Relaxed crystal structures

SrSc4Si5O17 (P21/m), relaxed in r2SCAN:
{"group": "P2_1/m", "cell": {"a": 5.278, "b": 19.255, "c": 6.565, "beta": 106.56}, "sites": [["Sr", "2e", 0.2322, 0.25, 0.2745], ["Sc", "4f", 0.3042, 0.0381, 0.6124], ["Sc", "4f", 0.3581, 0.6601, 0.0384], ["Si", "2e", 0.0633, 0.25, 0.757], ["Si", "4f", 0.198, 0.0635, 0.0907], ["Si", "4f", 0.234, 0.6328, 0.5154], ["O", "2a", 0, 0, 0], ["O", "2e", 0.3638, 0.25, 0.9084], ["O", "2e", 0.8509, 0.25, 0.8932], ["O", "4f", 0.0239, 0.1833, 0.5979], ["O", "4f", 0.0287, 0.1323, 0.1028], ["O", "4f", 0.092, 0.5595, 0.5352], ["O", "4f", 0.3738, 0.0756, 0.9242], ["O", "4f", 0.3861, 0.0357, 0.3189], ["O", "4f", 0.3896, 0.6707, 0.7339], ["O", "4f", 0.4186, 0.6271, 0.3548]]}

KSr2Si4O10F (P21/c), relaxed in r2SCAN:
{"group": "P2_1/c", "cell": {"a": 11.505, "b": 8.457, "c": 12.911, "beta": 123.49}, "sites": [["K", "4e", 0.1062, 0.2183, 0.0728], ["Sr", "4e", 0.4179, 0.2177, 0.959], ["Sr", "4e", 0.4338, 0.0219, 0.7211], ["Si", "4e", 0.1242, 0.5341, 0.2421], ["Si", "4e", 0.1918, 0.5235, 0.9159], ["Si", "4e", 0.2468, 0.656, 0.7315], ["Si", "4e", 0.2557, 0.623, 0.5041], ["O", "4e", 0.0268, 0.5426, 0.8618], ["O", "4e", 0.1259, 0.5616, 0.3691], ["O", "4e", 0.1263, 0.7087, 0.1884], ["O", "4e", 0.2052, 0.5802, 0.5975], ["O", "4e", 0.2131, 0.5175, 0.8004], ["O", "4e", 0.2468, 0.0744, 0.7628], ["O", "4e", 0.2654, 0.1246, 0.5035], ["O", "4e", 0.2673, 0.6838, 0.9993], ["O", "4e", 0.4001, 0.5426, 0.5464], ["O", "4e", 0.4029, 0.717, 0.8118], ["F", "4e", 0.4287, 0.1844, 0.2884]]}

KSr2Si4O10F (P-1), relaxed in r2SCAN:
{"group": "P-1", "cell": {"a": 8.131, "b": 19.659, "c": 7.145, "alpha": 89.82, "beta": 115.85, "gamma": 93.82}, "sites": [["K", "2i", 0.213, 1.0008, 0.8547], ["K", "2i", 0.2826, 0.4962, 0.1492], ["Sr", "2i", 0.0035, 0.7899, 0.0059], ["Sr", "2i", -0.0007, 0.7854, 0.5009], ["Sr", "2i", 0.4649, 0.7108, 0.982], ["Sr", "2i", 0.4584, 0.7166, 0.4819], ["Si", "2i", 0.2314, 0.9327, 0.3686], ["Si", "2i", 0.4834, 0.8736, 0.2116], ["Si", "2i", 0.4863, 0.8741, 0.7755], ["Si", "2i", 0.8073, 0.9081, 0.653], ["Si", "2i", 0.2839, 0.5664, 0.6434], ["Si", "2i", 0.022, 0.6247, 0.234], ["Si", "2i", 0.0287, 0.6243, 0.7971], ["Si", "2i", 0.6998, 0.592, 0.3539], ["O", "2i", 0.3574, 0.9303, 0.2414], ["O", "2i", 0.3635, 0.9314, 0.6195], ["O", "2i", 0.1558, 0.0087, 0.3307], ["O", "2i", 0.0702, 0.8748, 0.2918], ["O", "2i", 0.5083, 0.8984, 0.0053], ["O", "2i", 0.6877, 0.8857, 0.4067], ["O", "2i", 0.6925, 0.8866, 0.7875], ["O", "2i", 0.3928, 0.7981, 0.1896], ["O", "2i", 0.3949, 0.7988, 0.7062], ["O", "2i", 0.0008, 0.8767, 0.7479], ["O", "2i", 0.1492, 0.5687, 0.3932], ["O", "2i", 0.1636, 0.5688, 0.7775], ["O", "2i", 0.3587, 0.4902, 0.677], ["O", "2i", 0.4459, 0.6241, 0.7188], ["O", "2i", 1.0019, 0.6004, 1.0041], ["O", "2i", 0.8168, 0.6102, 0.2206], ["O", "2i", 0.8287, 0.6067, 0.6018], ["O", "2i", 0.1079, 0.7005, 0.2999], ["O", "2i", 0.1141, 0.7001, 0.8152], ["O", "2i", 0.5193, 0.6316, 0.2688], ["F", "2i", 0.7672, 0.7655, 0.1339], ["F", "2i", 0.7712, 0.7547, 0.6452]]}

SrAlSiN3 (P21), relaxed in r2SCAN:
{"group": "P2_1", "cell": {"a": 5.692, "b": 5.16, "c": 5.725, "beta": 119.35}, "sites": [["Sr", "2a", 0.1835, 0, 0.1891], ["Al", "2a", 0.4737, 0.982, 0.8266], ["Si", "2a", 0.1708, 0.4875, 0.5277], ["N", "2a", 0.1386, 0.1572, 0.6033], ["N", "2a", 0.2831, 0.5005, 0.2996], ["N", "2a", 0.3825, 0.6331, 0.8354]]}

SrAlSiN3 (Cc), relaxed in r2SCAN:
{"group": "Cc", "cell": {"a": 9.864, "b": 5.763, "c": 5.158, "beta": 90.1}, "sites": [["Sr", "4a", 0, 0.1862, 0], ["Al", "4a", 0.1797, 0.6517, 0.9808], ["Si", "4a", 0.825, 0.6492, 0.9877], ["N", "4a", 0.2336, 0.6299, 0.6316], ["N", "4a", 0.7752, 0.6079, 0.6575], ["N", "4a", 0.9955, 0.7066, 0.0015]]}

SrZrSi2O7 (P21/c), relaxed in r2SCAN:
{"group": "P2_1/c", "cell": {"a": 7.782, "b": 8.085, "c": 10.087, "beta": 111.87}, "sites": [["Sr", "4e", 0.2168, 0.0181, 0.2052], ["Zr", "4e", 0.2437, 0.0112, 0.7543], ["Si", "4e", 0.1754, 0.7139, 0.9599], ["Si", "4e", 0.4353, 0.2477, 0.5421], ["O", "4e", 0.0251, 0.5921, 0.8498], ["O", "4e", 0.1317, 0.5944, 0.406], ["O", "4e", 0.196, 0.7053, 0.1251], ["O", "4e", 0.3103, 0.2301, 0.8752], ["O", "4e", 0.3285, 0.1345, 0.6176], ["O", "4e", 0.3678, 0.6553, 0.9384], ["O", "4e", 0.4884, 0.079, 0.1296]]}

SrZrSi2O7 (P21/c), relaxed in PBE0:
{"group": "P2_1/c", "cell": {"a": 7.777, "b": 8.099, "c": 10.078, "beta": 111.81}, "sites": [["Sr", "4e", 0.217, 0.0183, 0.2064], ["Zr", "4e", 0.2436, 0.0113, 0.7535], ["Si", "4e", 0.1751, 0.7138, 0.9588], ["Si", "4e", 0.4355, 0.2487, 0.5429], ["O", "4e", 0.0249, 0.5924, 0.8485], ["O", "4e", 0.1315, 0.5954, 0.4045], ["O", "4e", 0.1956, 0.7039, 0.1237], ["O", "4e", 0.3116, 0.2277, 0.8761], ["O", "4e", 0.3273, 0.1359, 0.6175], ["O", "4e", 0.3678, 0.6558, 0.9373], ["O", "4e", 0.4894, 0.0793, 0.1314]]}

SrMg3SiN4 (I41/a), relaxed in r2SCAN:
{"group": "I4_1/a", "origin": 2, "cell": {"a": 11.519, "c": 13.543}, "sites": [["Sr", "16f", 0.2393, 0.0113, 0.3248], ["Mg", "16f", 0.0032, 0.3898, 0.8204], ["Mg", "16f", 0.0213, 0.4104, 0.5604], ["Mg", "16f", 0.0264, 0.4044, 0.0621], ["Si", "16f", 0.0358, 0.427, 0.3064], ["N", "16f", 0.0436, 0.096, 0.4171], ["N", "16f", 0.0531, 0.0767, 0.2001], ["N", "16f", 0.0804, 0.0749, 0.6856], ["N", "16f", 0.0934, 0.086, 0.9485]]}

NaSrCaSi4O10F (P-1), relaxed in r2SCAN:
{"group": "P-1", "cell": {"a": 7.876, "b": 19.165, "c": 7.063, "alpha": 91.19, "beta": 117.15, "gamma": 93.97}, "sites": [["Na", "2i", 0.2321, 0.9863, 0.8906], ["Na", "2i", 0.2635, 0.5071, 0.1111], ["Ca", "2i", 0.0099, 0.7843, 0.0142], ["Sr", "2i", -0.0034, 0.7837, 0.5058], ["Ca", "2i", 0.4564, 0.7176, 0.9752], ["Sr", "2i", 0.4581, 0.7188, 0.4784], ["Si", "2i", 0.2178, 0.9316, 0.3706], ["Si", "2i", 0.4964, 0.8783, 0.2286], ["Si", "2i", 0.4837, 0.8816, 0.7876], ["Si", "2i", 0.8318, 0.9116, 0.682], ["Si", "2i", 0.3036, 0.5676, 0.645], ["Si", "2i", 0.0215, 0.616, 0.2209], ["Si", "2i", 0.0232, 0.6196, 0.7851], ["Si", "2i", 0.6782, 0.5889, 0.3268], ["O", "2i", 0.3733, 0.9355, 0.2755], ["O", "2i", 0.3376, 0.9369, 0.633], ["O", "2i", 0.1097, 0.0036, 0.3028], ["O", "2i", 0.0741, 0.8639, 0.2867], ["O", "2i", 0.5195, 0.9099, 0.0258], ["O", "2i", 0.713, 0.8849, 0.4291], ["O", "2i", 0.6923, 0.8995, 0.7948], ["O", "2i", 0.3961, 0.8007, 0.1845], ["O", "2i", 0.3945, 0.8027, 0.7183], ["O", "2i", 0.027, 0.876, 0.7956], ["O", "2i", 0.1755, 0.564, 0.3829], ["O", "2i", 0.1574, 0.5635, 0.7526], ["O", "2i", 0.4067, 0.4939, 0.7009], ["O", "2i", 0.4513, 0.6343, 0.7305], ["O", "2i", 0.9947, 0.5879, -0.0145], ["O", "2i", 0.8124, 0.5936, 0.2059], ["O", "2i", 0.8128, 0.6086, 0.5798], ["O", "2i", 0.0973, 0.6959, 0.2843], ["O", "2i", 0.1181, 0.6977, 0.8287], ["O", "2i", 0.5036, 0.6357, 0.2302], ["F", "2i", 0.7603, 0.7615, 0.1203], ["F", "2i", 0.7792, 0.7585, 0.6715]]}
